Relaxed structures from a DFT study of these cases:
- an O vacancy with added 2 F near the interface of amorphous Al2O3 on β-Ga2O3(-201)
- an O vacancy near the interface of amorphous Al2O3 on β-Ga2O3(-201)

They can include metastable forms and reference structures, such as a clean host or a free molecule. Learned potentials proposed many of the starting structures, and made any amorphous part.

A periodic cell (Al48F2Ga60O161), relaxed in r2SCAN:
271
Lattice="10.5862 0 0 0.3246 10.5813 0 0 0 25.3893" pbc="T T T"
Al 0.465 9.934 0.036
Ga 5.972 8.678 0.129
Ga 3.685 6.657 0.225
Ga 7.828 0.139 0.421
Ga 9.881 2.253 0.353
Ga 1.693 4.237 0.448
O 3.381 4.856 0.835
O 5.453 6.937 0.794
O 7.603 9.076 1.049
O 0.986 2.674 1.093
O 0.401 5.516 1.076
O 4.767 9.952 1.11
O 9.592 0.467 1.186
O 3.884 1.912 1.241
O 6.205 4.016 1.161
O 8.39 6.132 1.163
O 6.651 1.429 1.269
O 2.613 7.69 1.29
O 10.491 8.489 1.313
O 1.851 10.428 1.318
O 8.811 3.384 1.408
Ga 6.459 5.877 2.025
Ga 4.343 3.756 2.09
Ga 2.079 1.598 2.231
Ga 1.04 7.183 2.246
Ga 8.693 8.019 2.185
Ga 3.215 9.274 2.167
Ga 5.07 0.787 2.421
Ga 7.27 2.892 2.481
Ga 9.381 4.944 2.476
Ga 10.844 10.108 2.632
O 4.942 5.302 3.136
O 2.766 3.203 3.17
O 7.125 7.353 3.162
O 3.316 0.381 3.298
O 5.504 2.521 3.334
O 9.894 6.712 3.258
O 7.664 4.635 3.354
O 2.072 6.026 3.427
O 4.288 8.184 3.417
O 1.49 8.828 3.408
O 0.631 1.072 3.49
O 9.262 9.44 3.458
O 6.455 10.251 3.513
O 8.327 1.761 3.597
O 10.52 3.924 3.565
Ga 3.783 6.492 3.952
Ga 5.988 8.529 4.012
Ga 10.011 2.259 4.146
Ga 1.658 4.352 4.065
Ga 7.796 0.096 4.151
Ga 9.742 6.884 5.127
Ga 3.182 0.523 5.152
Ga 5.368 2.649 5.189
Ga 7.55 4.771 5.201
Ga 1.372 8.956 5.247
O 4.883 0.961 5.714
O 7.065 3.084 5.744
O 9.256 5.208 5.721
O 0.839 7.279 5.736
O 3.058 9.434 5.75
O 4.21 3.842 5.934
O 1.479 4.486 5.928
O 6.397 5.966 5.936
O 3.654 6.606 5.859
O 8.595 8.061 5.935
O 5.852 8.712 5.894
O 7.68 0.262 5.989
O 2.045 1.716 5.954
O 9.866 2.389 5.992
O 10.782 10.168 5.972
Ga 4.838 5.386 6.931
Ga 1.887 6.234 6.945
Ga 7.043 7.494 6.95
Ga 4.087 8.353 6.935
Ga 0.494 1.132 6.983
Ga 8.099 2.022 6.998
Ga 2.661 3.251 6.963
Ga 10.284 4.142 6.978
Ga 9.225 9.588 6.979
Ga 6.244 10.481 6.963
O 9.31 0.774 7.992
O 6.535 1.444 7.99
O 0.911 2.901 7.995
O 8.726 3.566 7.995
O 3.084 5.019 7.97
O 0.342 5.659 7.999
O 5.265 7.126 7.962
O 2.518 7.775 7.957
O 7.45 9.235 7.976
O 4.706 9.888 7.98
O 1.53 0.058 8.21
O 3.696 2.183 8.19
O 5.878 4.322 8.194
O 8.081 6.426 8.191
O 10.262 8.522 8.208
Ga 3.224 0.501 8.762
Ga 5.378 2.643 8.75
Ga 7.572 4.761 8.76
Ga 9.771 6.849 8.788
Ga 1.371 8.957 8.774
Ga 9.192 0.907 9.847
Ga 2.922 5.165 9.827
Ga 5.145 7.274 9.825
Ga 7.331 9.377 9.837
Ga 0.784 3.042 9.858
O 0.297 1.358 10.402
O 2.482 3.482 10.423
O 4.618 5.598 10.379
O 6.845 7.693 10.381
O 9.021 9.811 10.403
O 5.832 0.004 10.579
O 3.094 0.638 10.622
O 8.029 2.117 10.59
O 5.235 2.771 10.607
O 10.204 4.246 10.607
O 7.466 4.895 10.625
O 1.787 6.35 10.65
O 9.648 6.999 10.648
O 3.977 8.438 10.618
O 1.233 9.095 10.63
Ga 1.329 0.285 11.636
Ga 6.466 1.527 11.598
Ga 8.66 3.654 11.617
Ga 5.674 4.543 11.553
Ga 4.618 9.993 11.614
Ga 3.511 2.404 11.675
Ga 0.24 5.762 11.692
Ga 7.874 6.647 11.671
Ga 2.422 7.868 11.667
Ga 10.065 8.746 11.662
O 1.956 1.818 12.644
O 6.832 3.255 12.593
O 6.252 6.093 12.578
O 8.5 8.181 12.649
O 10.675 10.306 12.622
O 4.688 1.156 12.717
O 4.203 3.928 12.748
O 9.124 5.441 12.74
O 2.847 9.597 12.663
O 7.496 0.463 12.813
O 9.683 2.611 12.837
O 1.301 4.664 12.842
O 0.668 7.555 12.787
O 5.675 8.928 12.797
O 3.432 6.82 12.952
Ga 9.186 0.927 13.349
Ga 0.797 3.008 13.44
Ga 5.134 7.292 13.416
Ga 7.353 9.368 13.413
Ga 2.96 5.127 13.505
Al 6.217 3.482 14.238
Al 2.777 9.674 14.431
Al 4.625 1.14 14.54
F 7.367 4.805 14.482
Al 9.107 5.596 14.567
Al 0.549 7.667 14.611
O 6.212 1.849 14.93
O 4.428 10.086 14.92
F 9.246 3.905 15.11
O 10.742 6.033 15.135
O 1.292 0.173 15.171
O 9.101 0.987 15.182
O 2.172 8.191 15.174
O 7.256 9.569 15.24
O 0.811 2.804 15.257
O 5.259 4.575 15.257
O 2.694 4.974 15.286
O 5.399 7.376 15.253
O 3.512 2.255 15.398
O 8.065 6.83 15.364
O 9.988 8.791 15.41
Al 6.458 5.984 15.747
Al 1.896 1.619 16.013
Al 7.314 0.781 16.076
Al 3.898 3.884 16.192
Al 5.587 9.056 16.157
Al 10.496 10.353 16.183
Al 9.788 2.688 16.306
Al 8.451 8.326 16.435
Al 1.312 5.194 16.491
O 8.003 2.386 16.928
O 5.608 0.2 16.988
Al 2.351 8.3 16.982
O 0.106 1.323 17.174
O 8.697 10.274 17.243
O 10.552 4.144 17.26
O 6.979 5.224 17.25
O 3.965 9.039 17.261
O 1.499 6.792 17.383
O 6.752 8.169 17.364
O 2.657 4.229 17.521
O 1.034 9.426 17.485
O 2.6 1.001 17.576
O 5.099 3.503 17.73
O 9.308 7.224 17.733
Al 4.11 0.138 17.916
Al 6.985 3.414 18.025
Al 1.083 0.383 18.323
Al 8.175 5.964 18.305
Al 0.323 7.442 18.708
Al 7.81 0.494 18.85
Al 3.843 4.131 18.789
Al 10.205 4.132 18.974
O 8.448 4.289 18.96
O 6.682 1.902 19.124
Al 6.616 8.277 19.128
O 10.71 5.766 19.587
O 4.407 0.446 19.661
O 4.204 5.582 19.703
O 7.447 6.784 19.699
O 2.114 7.912 19.659
O 4.92 8.351 19.739
O 7.551 9.618 19.745
O 9.159 0.672 19.915
O 0.446 2.884 19.904
O 1.184 0.171 19.994
O 3.498 2.938 20.043
O 10.311 8.594 19.951
Al 3.615 7.186 20.157
Al 5.263 2.068 20.255
Al 1.941 3.069 20.841
Al 4.423 9.732 20.812
Al 10.535 1.275 20.928
Al 1.243 9.099 20.883
Al 9.07 9.594 20.896
O 5.84 3.717 20.97
Al 0.339 5.83 21.328
Al 5.052 5.298 21.358
Al 7.993 6.481 21.37
O 1.677 4.665 21.691
O 9.248 5.23 21.84
O 4.097 6.86 21.841
O 2.93 9.432 21.791
O 8.65 8.012 21.925
O 5.433 1.468 21.962
O 1.574 1.825 21.978
O 0.918 7.332 22.026
O 10.612 10.235 21.952
O 6.425 6.24 22.083
O 5.551 9.318 22.101
O 9.494 2.201 22.255
O 8.157 10.529 22.341
Al 6.173 0.065 22.758
Al 5.623 3.123 22.759
O 4.309 4.399 22.776
Al 5.497 7.642 22.84
Al 8.899 3.734 22.903
Al 9.269 0.64 23.233
Al 2.67 4.758 23.183
O 7.202 3.7 23.499
Al 3.116 9.41 23.578
Al 1.746 1.718 23.698
Al 8.634 8.281 23.675
Al 0.992 7.369 23.757
O 6.928 7.957 24.005
O 3.064 0.531 24.118
O 2.076 3.406 24.166
O 2.209 6.13 24.232
O 9.875 7.035 24.248
O 4.283 8.162 24.211
O 1.538 8.951 24.281
O 0.243 1.025 24.376
O 5.282 2.408 24.407
O 9.763 4.14 24.416
O 9.419 9.716 24.418
O 6.211 10.494 24.515
O 8.262 1.664 24.686
Al 6.827 2.879 25.15
Al 4.5 0.969 25.154
Al 9.586 5.652 25.3

A periodic cell (Al48F2Ga60O161), relaxed in r2SCAN:
271
Lattice="10.5862 0 0 0.3246 10.5813 0 0 0 25.3893" pbc="T T T"
Al 0.475 9.93 0.035
Ga 5.982 8.674 0.128
Ga 3.695 6.653 0.225
Ga 7.838 0.135 0.421
Ga 9.89 2.249 0.352
Ga 1.703 4.233 0.448
O 3.39 4.852 0.835
O 5.463 6.933 0.793
O 7.612 9.072 1.048
O 0.995 2.669 1.092
O 0.41 5.512 1.075
O 4.777 9.947 1.109
O 9.602 0.463 1.186
O 3.894 1.907 1.24
O 6.215 4.011 1.16
O 8.399 6.128 1.162
O 6.661 1.425 1.268
O 2.622 7.686 1.289
O 10.501 8.485 1.313
O 1.861 10.424 1.318
O 8.82 3.38 1.407
Ga 6.469 5.872 2.025
Ga 4.352 3.752 2.089
Ga 2.089 1.594 2.23
Ga 1.05 7.179 2.246
Ga 8.702 8.015 2.185
Ga 3.225 9.27 2.167
Ga 5.08 0.783 2.42
Ga 7.279 2.888 2.48
Ga 9.39 4.939 2.476
Ga 10.853 10.104 2.632
O 4.951 5.298 3.136
O 2.776 3.199 3.169
O 7.134 7.348 3.161
O 3.326 0.377 3.297
O 5.513 2.517 3.333
O 9.903 6.707 3.257
O 7.673 4.63 3.353
O 2.081 6.021 3.426
O 4.298 8.179 3.417
O 1.5 8.824 3.408
O 0.641 1.068 3.489
O 9.271 9.435 3.458
O 6.464 10.246 3.512
O 8.336 1.757 3.596
O 10.529 3.92 3.565
Ga 3.793 6.487 3.952
Ga 5.998 8.525 4.012
Ga 10.02 2.255 4.146
Ga 1.667 4.348 4.064
Ga 7.805 0.091 4.15
Ga 9.752 6.88 5.127
Ga 3.191 0.519 5.152
Ga 5.377 2.645 5.188
Ga 7.56 4.767 5.2
Ga 1.382 8.951 5.246
O 4.892 0.956 5.713
O 7.074 3.08 5.744
O 9.266 5.203 5.72
O 0.848 7.275 5.735
O 3.067 9.43 5.749
O 4.22 3.837 5.933
O 1.488 4.482 5.927
O 6.407 5.961 5.935
O 3.663 6.602 5.859
O 8.604 8.057 5.935
O 5.861 8.708 5.894
O 7.689 0.257 5.988
O 2.054 1.712 5.953
O 9.876 2.385 5.991
O 10.792 10.164 5.971
Ga 4.848 5.382 6.93
Ga 1.896 6.23 6.944
Ga 7.052 7.49 6.949
Ga 4.097 8.348 6.935
Ga 0.503 1.128 6.982
Ga 8.108 2.018 6.997
Ga 2.671 3.247 6.962
Ga 10.293 4.137 6.977
Ga 9.234 9.584 6.978
Ga 6.253 10.476 6.962
O 9.319 0.77 7.992
O 6.544 1.44 7.99
O 0.92 2.897 7.994
O 8.735 3.562 7.994
O 3.094 5.015 7.969
O 0.351 5.655 7.999
O 5.274 7.122 7.961
O 2.528 7.771 7.956
O 7.46 9.23 7.976
O 4.716 9.884 7.98
O 1.539 0.054 8.209
O 3.705 2.179 8.189
O 5.887 4.318 8.193
O 8.09 6.422 8.191
O 10.272 8.518 8.207
Ga 5.387 2.638 8.75
Ga 3.234 0.496 8.761
Ga 7.581 4.756 8.759
Ga 9.78 6.844 8.787
Ga 1.381 8.952 8.773
Ga 9.202 0.903 9.846
Ga 2.932 5.16 9.826
Ga 5.155 7.269 9.824
Ga 7.341 9.372 9.836
Ga 0.794 3.038 9.856
O 0.306 1.354 10.402
O 2.491 3.478 10.422
O 4.628 5.593 10.378
O 6.855 7.689 10.381
O 9.031 9.807 10.402
O 5.842 0 10.578
O 3.104 0.634 10.621
O 8.039 2.112 10.59
O 5.245 2.767 10.606
O 10.213 4.242 10.606
O 7.475 4.891 10.625
O 1.798 6.346 10.649
O 9.658 6.995 10.647
O 3.988 8.434 10.617
O 1.243 9.091 10.63
Ga 1.339 0.28 11.635
Ga 6.476 1.523 11.598
Ga 8.67 3.65 11.616
Ga 5.683 4.539 11.553
Ga 4.628 9.989 11.614
Ga 3.52 2.4 11.674
Ga 0.25 5.758 11.691
Ga 7.884 6.643 11.67
Ga 2.433 7.864 11.666
Ga 10.075 8.741 11.662
O 1.966 1.813 12.643
O 6.841 3.25 12.593
O 6.262 6.088 12.578
O 8.51 8.177 12.649
O 10.685 10.302 12.621
O 4.698 1.152 12.716
O 4.21 3.925 12.744
O 9.135 5.437 12.739
O 2.858 9.593 12.662
O 7.506 0.459 12.813
O 9.692 2.607 12.837
O 1.31 4.66 12.841
O 0.678 7.551 12.786
O 5.685 8.924 12.796
O 3.442 6.817 12.951
Ga 9.196 0.922 13.349
Ga 0.807 3.003 13.439
Ga 5.144 7.288 13.416
Ga 7.363 9.364 13.412
Ga 2.969 5.123 13.504
Al 6.232 3.476 14.24
Al 2.788 9.67 14.43
Al 4.635 1.136 14.539
F 7.379 4.802 14.48
Al 9.119 5.593 14.566
Al 0.56 7.663 14.61
O 6.224 1.843 14.93
O 4.439 10.082 14.92
F 9.257 3.901 15.109
O 10.753 6.029 15.135
O 1.303 0.169 15.17
O 9.112 0.983 15.182
O 2.183 8.187 15.173
O 7.267 9.565 15.239
O 0.822 2.8 15.256
O 5.271 4.569 15.256
O 2.706 4.97 15.284
O 5.41 7.372 15.253
O 3.523 2.251 15.397
O 8.076 6.826 15.363
O 9.999 8.787 15.409
Al 6.47 5.98 15.746
Al 1.907 1.616 16.012
Al 7.325 0.776 16.076
Al 3.909 3.879 16.191
Al 5.598 9.052 16.156
Al 10.507 10.349 16.182
Al 9.799 2.684 16.305
Al 8.462 8.322 16.434
Al 1.323 5.19 16.49
O 8.014 2.383 16.927
O 5.619 0.195 16.988
Al 2.362 8.296 16.981
O 0.117 1.319 17.174
O 6.99 5.22 17.249
O 8.708 10.269 17.243
O 10.563 4.14 17.259
O 3.976 9.035 17.261
O 1.51 6.788 17.382
O 6.763 8.165 17.363
O 2.668 4.224 17.519
O 1.045 9.422 17.484
O 2.611 0.997 17.576
O 5.11 3.499 17.729
O 9.319 7.22 17.732
Al 4.12 0.133 17.916
Al 6.996 3.41 18.025
Al 1.094 0.379 18.323
Al 8.185 5.96 18.304
Al 0.334 7.438 18.708
Al 7.82 0.489 18.849
Al 3.853 4.127 18.788
Al 10.216 4.128 18.973
O 8.458 4.285 18.959
O 6.693 1.898 19.123
Al 6.627 8.273 19.128
O 10.72 5.762 19.586
O 4.417 0.442 19.661
O 4.214 5.577 19.702
O 7.458 6.78 19.698
O 2.124 7.907 19.659
O 4.931 8.347 19.738
O 7.561 9.613 19.745
O 9.169 0.668 19.914
O 0.457 2.879 19.903
O 1.194 0.166 19.993
O 3.509 2.934 20.042
O 10.321 8.589 19.95
Al 3.625 7.182 20.156
Al 5.274 2.064 20.254
Al 1.952 3.065 20.841
Al 4.434 9.728 20.812
Al 10.545 1.271 20.927
Al 1.253 9.095 20.883
Al 9.08 9.589 20.896
O 5.85 3.712 20.969
Al 0.349 5.825 21.328
Al 5.062 5.294 21.358
Al 8.003 6.477 21.369
O 1.687 4.661 21.69
O 9.258 5.225 21.839
O 4.108 6.855 21.841
O 2.94 9.428 21.79
O 8.66 8.008 21.925
O 5.443 1.464 21.961
O 1.584 1.821 21.978
O 0.928 7.328 22.025
O 10.622 10.231 21.951
O 6.435 6.236 22.082
O 5.562 9.313 22.101
O 9.504 2.197 22.254
O 8.167 10.525 22.34
Al 6.183 0.061 22.757
Al 5.633 3.119 22.759
O 4.319 4.395 22.775
Al 5.507 7.637 22.839
Al 8.908 3.729 22.903
Al 9.279 0.636 23.232
Al 2.68 4.754 23.183
O 7.212 3.696 23.498
Al 3.126 9.405 23.577
Al 1.756 1.714 23.698
Al 8.644 8.277 23.674
Al 1.001 7.365 23.757
O 6.938 7.952 24.005
O 3.074 0.527 24.117
O 2.085 3.402 24.165
O 2.219 6.125 24.231
O 9.885 7.03 24.247
O 4.293 8.158 24.21
O 1.548 8.946 24.28
O 0.253 1.02 24.375
O 5.292 2.404 24.406
O 9.773 4.136 24.415
O 9.429 9.712 24.417
O 6.221 10.49 24.514
O 8.272 1.659 24.685
Al 6.837 2.875 25.149
Al 4.51 0.965 25.154
Al 9.596 5.647 25.3

A periodic cell (Al48F2Ga60O161), relaxed in HSE06:
271
Lattice="10.5862 0 0 0.3246 10.5813 0 0 0 25.3893" pbc="T T T"
Al 0.463 9.937 0.032
Ga 5.968 8.684 0.116
Ga 3.675 6.66 0.223
Ga 7.829 0.143 0.422
Ga 9.873 2.253 0.355
Ga 1.684 4.239 0.441
O 3.37 4.857 0.826
O 5.446 6.942 0.777
O 7.6 9.079 1.034
O 0.983 2.673 1.08
O 0.396 5.519 1.069
O 4.762 9.956 1.107
O 9.59 0.467 1.179
O 3.882 1.911 1.239
O 6.201 4.014 1.156
O 8.389 6.133 1.163
O 6.646 1.432 1.262
O 2.61 7.691 1.294
O 10.486 8.493 1.317
O 1.844 10.428 1.321
O 8.809 3.385 1.412
Ga 6.448 5.885 2.014
Ga 4.334 3.76 2.081
Ga 2.069 1.602 2.229
Ga 1.033 7.19 2.248
Ga 8.685 8.026 2.181
Ga 3.211 9.279 2.161
Ga 5.062 0.793 2.415
Ga 7.262 2.898 2.474
Ga 9.37 4.948 2.474
Ga 10.837 10.109 2.627
O 4.929 5.312 3.117
O 7.11 7.363 3.144
O 2.754 3.212 3.156
O 3.308 0.387 3.296
O 5.497 2.525 3.33
O 9.885 6.715 3.258
O 7.656 4.638 3.353
O 2.065 6.029 3.427
O 4.281 8.186 3.416
O 1.477 8.832 3.41
O 9.248 9.452 3.445
O 0.615 1.08 3.477
O 6.447 10.256 3.508
O 8.316 1.767 3.597
O 10.512 3.928 3.563
Ga 3.776 6.496 3.947
Ga 5.98 8.536 4.006
Ga 7.786 0.103 4.148
Ga 10 2.265 4.143
Ga 1.648 4.357 4.059
Ga 9.743 6.878 5.129
Ga 3.182 0.517 5.151
Ga 5.367 2.644 5.187
Ga 7.55 4.765 5.201
Ga 1.371 8.95 5.248
O 4.881 0.957 5.708
O 7.062 3.08 5.74
O 9.254 5.203 5.717
O 0.838 7.275 5.732
O 3.056 9.428 5.744
O 4.215 3.831 5.945
O 1.481 4.479 5.923
O 6.402 5.955 5.947
O 3.656 6.599 5.856
O 8.6 8.051 5.944
O 5.853 8.705 5.889
O 7.678 0.255 5.987
O 2.048 1.705 5.962
O 9.865 2.384 5.989
O 10.785 10.159 5.982
Ga 4.836 5.382 6.932
Ga 1.884 6.23 6.945
Ga 7.041 7.49 6.948
Ga 4.084 8.349 6.934
Ga 0.491 1.128 6.981
Ga 8.095 2.019 6.998
Ga 2.659 3.246 6.961
Ga 10.28 4.138 6.978
Ga 9.222 9.585 6.979
Ga 6.241 10.478 6.962
O 2.51 7.778 7.946
O 9.303 0.774 7.993
O 6.525 1.447 7.981
O 0.905 2.9 7.994
O 8.716 3.569 7.986
O 3.078 5.019 7.971
O 0.332 5.66 7.989
O 5.259 7.126 7.963
O 7.444 9.233 7.977
O 4.698 9.891 7.968
O 1.526 0.055 8.214
O 3.692 2.18 8.194
O 5.874 4.319 8.199
O 8.077 6.423 8.197
O 10.259 8.519 8.212
Ga 3.22 0.499 8.761
Ga 5.372 2.641 8.751
Ga 7.566 4.759 8.761
Ga 9.766 6.847 8.787
Ga 1.366 8.955 8.774
Ga 9.193 0.896 9.849
Ga 2.926 5.154 9.831
Ga 5.147 7.263 9.827
Ga 7.332 9.366 9.839
Ga 0.786 3.031 9.857
O 0.296 1.35 10.398
O 2.481 3.474 10.419
O 4.622 5.588 10.377
O 6.845 7.685 10.381
O 9.021 9.802 10.4
O 3.098 0.625 10.622
O 8.033 2.101 10.604
O 5.237 2.759 10.608
O 10.21 4.231 10.618
O 7.47 4.881 10.628
O 9.652 6.988 10.649
O 3.984 8.423 10.632
O 1.237 9.084 10.631
O 6.163 10.571 10.592
O 1.795 6.335 10.665
Ga 1.329 0.276 11.635
Ga 6.464 1.518 11.605
Ga 8.662 3.642 11.615
Ga 5.671 4.534 11.56
Ga 4.619 9.983 11.618
Ga 3.51 2.398 11.678
Ga 0.24 5.752 11.694
Ga 7.875 6.638 11.674
Ga 2.424 7.859 11.672
Ga 10.065 8.738 11.665
O 1.95 1.815 12.632
O 6.821 3.248 12.599
O 6.251 6.087 12.575
O 8.494 8.179 12.641
O 10.669 10.305 12.611
O 4.685 1.153 12.723
O 4.188 3.929 12.733
O 9.127 5.441 12.743
O 2.846 9.591 12.666
O 7.495 0.456 12.821
O 9.677 2.605 12.846
O 0.666 7.554 12.792
O 5.673 8.921 12.806
O 1.295 4.656 12.85
O 3.433 6.814 12.963
Ga 9.184 0.919 13.351
Ga 0.794 2.998 13.439
Ga 5.136 7.283 13.418
Ga 7.351 9.362 13.415
Ga 2.954 5.12 13.505
Al 6.23 3.469 14.25
Al 2.78 9.667 14.433
Al 4.628 1.133 14.547
F 7.374 4.796 14.488
Al 9.118 5.594 14.569
Al 0.551 7.666 14.616
O 6.215 1.838 14.938
O 4.429 10.08 14.923
F 9.258 3.91 15.123
O 10.749 6.033 15.139
O 1.295 0.161 15.173
O 9.102 0.973 15.183
O 2.171 8.188 15.178
O 7.261 9.559 15.242
O 0.81 2.781 15.253
O 5.266 4.561 15.257
O 2.696 4.957 15.285
O 5.412 7.367 15.252
O 3.516 2.245 15.407
O 8.073 6.82 15.368
O 9.989 8.785 15.416
Al 6.467 5.978 15.748
Al 1.898 1.605 16.012
Al 7.322 0.77 16.079
Al 3.904 3.877 16.196
Al 5.594 9.048 16.158
Al 10.497 10.348 16.184
Al 9.799 2.682 16.309
Al 8.453 8.319 16.437
Al 1.326 5.193 16.498
O 8.011 2.381 16.927
O 5.608 0.185 16.988
Al 2.349 8.301 16.983
O 0.109 1.313 17.173
O 8.696 10.272 17.247
O 10.575 4.133 17.263
O 6.978 5.221 17.251
O 3.966 9.03 17.259
O 1.5 6.794 17.386
O 6.758 8.161 17.366
O 2.677 4.244 17.523
O 1.033 9.422 17.486
O 2.599 0.987 17.574
O 5.107 3.505 17.737
O 9.308 7.222 17.737
Al 4.11 0.125 17.911
Al 6.991 3.41 18.02
Al 1.084 0.376 18.321
Al 8.171 5.966 18.302
Al 0.323 7.439 18.71
Al 3.854 4.137 18.795
Al 7.808 0.491 18.851
O 8.453 4.292 18.945
Al 10.208 4.135 18.971
O 6.685 1.903 19.121
Al 6.621 8.276 19.128
O 10.705 5.767 19.588
O 4.405 0.446 19.655
O 4.204 5.586 19.711
O 7.446 6.782 19.699
O 2.119 7.915 19.66
O 4.923 8.354 19.736
O 7.555 9.614 19.744
O 9.151 0.668 19.921
O 0.438 2.888 19.907
O 10.317 8.594 19.949
O 1.176 0.176 19.991
O 3.492 2.942 20.041
Al 5.263 2.07 20.25
Al 3.618 7.192 20.161
Al 1.935 3.071 20.838
Al 4.424 9.734 20.806
Al 10.529 1.276 20.929
Al 1.244 9.102 20.875
Al 9.074 9.594 20.894
O 5.828 3.717 20.97
Al 0.332 5.828 21.329
Al 5.048 5.301 21.362
Al 7.99 6.48 21.37
O 1.671 4.666 21.687
O 9.242 5.226 21.838
O 4.102 6.864 21.841
O 2.93 9.435 21.783
O 8.654 8.008 21.918
O 10.61 10.235 21.948
O 5.441 1.468 21.954
O 1.565 1.829 21.976
O 0.915 7.326 22.025
O 6.423 6.243 22.081
O 5.547 9.325 22.096
O 9.486 2.199 22.259
O 8.157 10.514 22.351
Al 6.171 0.065 22.757
Al 5.616 3.122 22.754
O 4.302 4.4 22.773
Al 5.496 7.65 22.832
Al 8.89 3.731 22.907
Al 9.27 0.637 23.232
Al 2.663 4.761 23.177
O 7.193 3.691 23.496
Al 3.115 9.413 23.57
Al 1.736 1.723 23.694
Al 8.632 8.295 23.662
Al 0.988 7.372 23.753
O 6.926 7.97 23.992
O 3.055 0.536 24.112
O 2.062 3.413 24.157
O 2.209 6.135 24.225
O 9.871 7.043 24.244
O 4.281 8.17 24.203
O 1.539 8.952 24.278
O 0.239 1.027 24.374
O 5.274 2.405 24.4
O 9.745 4.15 24.416
O 9.422 9.719 24.416
O 6.198 10.496 24.509
O 8.259 1.665 24.689
Al 4.493 0.969 25.15
Al 6.817 2.871 25.145
Al 9.582 5.66 25.298
